Relaxed structures: Pm-3m ThTe(100) on Pmn21 Cu3AsS4(010)

10 cells of ThTe(100) on 3 of Cu3AsS4(010), with [010] along [100]; the film is strained by −4.8% and −4.9% in the plane and +5.5% along its normal. The learned potential PET-MAD placed the film on the substrate, for up to three pairs of terminations. DFT then relaxed up to 6 Å on each side of the interface, with the rest of the substrate held and the rest of the film rigid, and the same atoms of each slab alone.

The interface (24 As, 72 Cu, 96 S, 30 Te and 30 Th atoms), relaxed in r2SCAN+rVV10:
252
Lattice="0 7.3351 0 -18.3221 0 0 0 0 50.4" pbc="T T F"
S -17.653 1.859 7.394
S -11.546 1.859 7.394
S -5.438 1.859 7.394
S -17.652 5.47 7.396
S -11.544 5.47 7.396
S -5.437 5.47 7.396
Cu -15.597 1.772 8.111
Cu -9.489 1.772 8.111
Cu -3.382 1.772 8.111
Cu -15.596 5.554 8.112
Cu -9.488 5.554 8.112
Cu -3.381 5.554 8.112
S -14.497 3.664 8.37
S -8.39 3.664 8.37
S -2.282 3.664 8.37
As -12.243 3.664 8.477
As -6.136 3.664 8.477
As -0.029 3.664 8.477
Cu -18.244 7.332 8.604
Cu -12.137 7.332 8.604
Cu -6.029 7.332 8.604
S -14.44 7.331 8.71
S -8.333 7.331 8.71
S -2.226 7.331 8.71
Cu -15.29 3.666 10.546
Cu -9.183 3.666 10.546
Cu -3.075 3.666 10.546
S -17.569 3.672 10.597
S -11.462 3.672 10.597
S -5.355 3.672 10.597
S -17.523 7.334 10.775
As -15.28 7.333 10.789
S -11.416 7.334 10.775
As -9.173 7.333 10.789
S -5.309 7.334 10.775
As -3.065 7.333 10.789
Cu -12.258 1.872 11.715
Cu -6.151 1.872 11.715
Cu -0.043 1.872 11.715
Cu -12.26 5.469 11.72
Cu -6.153 5.469 11.72
Cu -0.045 5.469 11.72
S -14.515 1.86 11.782
S -8.408 1.86 11.782
S -2.3 1.86 11.782
S -14.518 5.471 11.782
S -8.411 5.471 11.782
S -2.304 5.471 11.782
S -17.569 1.839 13.847
S -11.461 1.839 13.847
S -5.354 1.839 13.847
S -17.569 5.497 13.847
S -11.461 5.497 13.847
S -5.354 5.497 13.847
Cu -15.312 1.821 13.906
Cu -9.205 1.821 13.906
Cu -3.098 1.821 13.906
Cu -15.312 5.515 13.906
Cu -9.205 5.515 13.906
Cu -3.098 5.515 13.906
S -14.451 3.668 14.889
As -12.213 3.668 14.917
S -8.344 3.668 14.889
As -6.106 3.668 14.917
S -2.236 3.668 14.889
As 0.002 3.668 14.917
S -14.49 0 14.998
Cu -12.221 0 14.991
S -8.382 0 14.998
Cu -6.113 0 14.991
S -2.275 0 14.998
Cu -0.006 0 14.991
S -17.543 3.668 17.006
Cu -15.274 3.668 17.013
S -11.436 3.668 17.006
Cu -9.167 3.668 17.013
S -5.329 3.668 17.006
Cu -3.06 3.668 17.013
S -17.505 0 17.115
As -15.267 0 17.088
S -11.397 0 17.115
As -9.159 0 17.088
S -5.29 0 17.115
As -3.052 0 17.088
Cu -12.258 1.847 18.098
Cu -6.151 1.847 18.098
Cu -0.044 1.847 18.098
Cu -12.258 5.488 18.098
Cu -6.151 5.488 18.098
Cu -0.044 5.488 18.098
S -14.515 1.829 18.158
S -8.408 1.829 18.158
S -2.3 1.829 18.158
S -14.515 5.506 18.158
S -8.408 5.506 18.158
S -2.3 5.506 18.158
S -17.569 1.839 20.229
S -11.461 1.839 20.229
S -5.354 1.839 20.229
S -17.569 5.497 20.229
S -11.461 5.497 20.229
S -5.354 5.497 20.229
Cu -15.312 1.821 20.289
Cu -9.205 1.821 20.289
Cu -3.098 1.821 20.289
Cu -15.312 5.515 20.289
Cu -9.205 5.515 20.289
Cu -3.098 5.515 20.289
S -14.451 3.668 21.272
As -12.213 3.668 21.299
S -8.344 3.668 21.272
As -6.106 3.668 21.299
S -2.236 3.668 21.272
As 0.002 3.668 21.299
S -14.49 0 21.381
Cu -12.221 0 21.374
S -8.382 0 21.381
Cu -6.113 0 21.374
S -2.275 0 21.381
Cu -0.006 0 21.374
S -17.543 3.668 23.389
Cu -15.274 3.668 23.396
S -11.436 3.668 23.389
Cu -9.167 3.668 23.396
S -5.329 3.668 23.389
Cu -3.06 3.668 23.396
S -17.505 0 23.498
As -15.267 0 23.47
S -11.397 0 23.498
As -9.159 0 23.47
S -5.29 0 23.498
As -3.052 0 23.47
S -14.515 1.829 24.54
Cu -12.258 1.847 24.481
S -8.408 1.829 24.54
Cu -6.151 1.847 24.481
S -2.3 1.829 24.54
Cu -0.044 1.847 24.481
S -14.515 5.506 24.54
Cu -12.258 5.488 24.481
S -8.408 5.506 24.54
Cu -6.151 5.488 24.481
S -2.3 5.506 24.54
Cu -0.044 5.488 24.481
S -17.552 1.847 26.538
S -11.39 1.896 26.505
S -5.338 1.882 26.613
Cu -15.479 5.322 26.589
S -11.39 5.39 26.594
S -17.685 5.49 26.634
Cu -9.094 1.755 26.657
Cu -3.071 1.756 26.656
Cu -9.115 5.514 26.736
Cu -3.127 5.508 26.721
S -5.404 5.563 26.689
Cu -15.245 1.869 26.769
S -14.44 7.155 27.372
Cu -12.181 7.314 27.434
S -8.171 3.63 27.593
S -2.207 3.617 27.663
Cu -18.309 0.036 27.785
As -18.282 3.611 27.762
As -12.128 3.612 27.788
S -2.252 7.314 27.846
Cu -6.122 0.114 27.869
As -5.914 3.683 27.909
S -14.513 3.798 27.869
S -8.425 7.332 27.953
As -14.828 1.073 29.091
S -11.728 0.527 29.585
S -17.005 0.674 29.629
Cu -8.643 3.152 29.742
As -9.447 0.826 29.802
Cu -11.19 2.871 29.803
As -2.808 0.653 29.947
Cu -2.211 3.006 29.877
Cu -17.506 3.299 29.923
S -5.148 0.646 30.035
Cu -15.254 4.265 30.025
Cu -17.239 5.726 30
S -10.082 4.876 30.129
S -3.914 4.432 30.612
Cu -11.279 6.408 31.341
Cu -4.034 2.376 31.431
Cu -3.943 6.477 31.436
S -14.754 6.116 31.632
S -7.532 2.69 31.683
S -0.416 2.677 31.689
S -0.39 6.146 31.719
S -14.817 2.655 31.757
S -7.517 6.297 31.764
S -11.335 2.583 32.039
Th -16.755 0.711 32.504
Th -9.426 4.518 32.76
Th -9.37 0.785 32.948
Th -5.761 0.788 32.948
Th -16.778 4.398 32.91
Th -2.228 4.425 32.945
Th -5.723 4.49 32.912
Th -2.108 0.737 33.026
Th -13.081 0.707 33.053
Th -13.101 4.42 33.184
Te -3.949 2.608 35.15
Te -14.968 6.273 35.143
Te -11.258 6.277 35.146
Te -14.956 2.602 35.187
Te -7.62 2.626 35.184
Te -0.266 2.611 35.154
Te -7.622 6.271 35.221
Te -3.951 6.271 35.152
Te -0.265 6.256 35.166
Te -11.281 2.592 35.275
Th -16.782 0.768 37.161
Th -13.126 0.77 37.172
Th -9.449 0.771 37.19
Th -5.779 0.779 37.171
Th -2.108 0.772 37.154
Th -16.777 4.434 37.166
Th -13.113 4.44 37.187
Th -9.437 4.439 37.187
Th -5.774 4.443 37.172
Th -2.112 4.438 37.168
Te -14.943 2.605 39.162
Te -11.278 2.605 39.162
Te -7.614 2.605 39.162
Te -3.95 2.605 39.162
Te -0.285 2.605 39.162
Te -14.943 6.273 39.162
Te -11.278 6.273 39.162
Te -7.614 6.273 39.162
Te -3.95 6.273 39.162
Te -0.285 6.273 39.162
Th -16.776 0.769 41.271
Th -13.111 0.769 41.271
Th -9.447 0.769 41.271
Th -5.783 0.769 41.271
Th -2.118 0.769 41.271
Th -16.776 4.436 41.271
Th -13.111 4.436 41.271
Th -9.447 4.436 41.271
Th -5.783 4.436 41.271
Th -2.118 4.436 41.271
Te -14.945 2.607 43.079
Te -11.281 2.607 43.079
Te -7.617 2.607 43.079
Te -3.952 2.607 43.079
Te -0.288 2.607 43.079
Te -14.945 6.275 43.079
Te -11.281 6.275 43.079
Te -7.617 6.275 43.079
Te -3.952 6.275 43.079
Te -0.288 6.275 43.079

The strained slab of Pm-3m ThTe(100) alone (30 Te and 30 Th atoms), relaxed in r2SCAN+rVV10:
60
Lattice="0 7.3351 0 -18.3221 0 0 0 0 23.04" pbc="T T F"
Th -16.756 0.777 6.58
Th -13.092 0.777 6.58
Th -9.427 0.777 6.58
Th -5.763 0.777 6.58
Th -2.098 0.777 6.58
Th -16.756 4.445 6.58
Th -13.092 4.445 6.58
Th -9.427 4.445 6.58
Th -5.763 4.445 6.58
Th -2.098 4.445 6.58
Te -14.924 2.611 8.518
Te -11.26 2.611 8.518
Te -7.595 2.611 8.518
Te -3.931 2.611 8.518
Te -0.266 2.611 8.518
Te -14.924 6.278 8.518
Te -11.26 6.278 8.518
Te -7.595 6.278 8.518
Te -3.931 6.278 8.518
Te -0.266 6.278 8.518
Th -16.756 0.776 10.52
Th -13.091 0.776 10.52
Th -9.427 0.776 10.52
Th -5.763 0.776 10.52
Th -2.098 0.776 10.52
Th -16.756 4.444 10.52
Th -13.091 4.444 10.52
Th -9.427 4.444 10.52
Th -5.763 4.444 10.52
Th -2.098 4.444 10.52
Te -14.924 2.609 12.527
Te -11.259 2.609 12.527
Te -7.595 2.609 12.527
Te -3.93 2.609 12.527
Te -0.266 2.609 12.527
Te -14.924 6.277 12.527
Te -11.259 6.277 12.527
Te -7.595 6.277 12.527
Te -3.93 6.277 12.527
Te -0.266 6.277 12.527
Th -16.757 0.773 14.636
Th -13.092 0.773 14.636
Th -9.428 0.773 14.636
Th -5.763 0.773 14.636
Th -2.099 0.773 14.636
Th -16.757 4.441 14.636
Th -13.092 4.441 14.636
Th -9.428 4.441 14.636
Th -5.763 4.441 14.636
Th -2.099 4.441 14.636
Te -14.926 2.612 16.444
Te -11.262 2.612 16.444
Te -7.598 2.612 16.444
Te -3.933 2.612 16.444
Te -0.269 2.612 16.444
Te -14.926 6.279 16.444
Te -11.262 6.279 16.444
Te -7.598 6.279 16.444
Te -3.933 6.279 16.444
Te -0.269 6.279 16.444
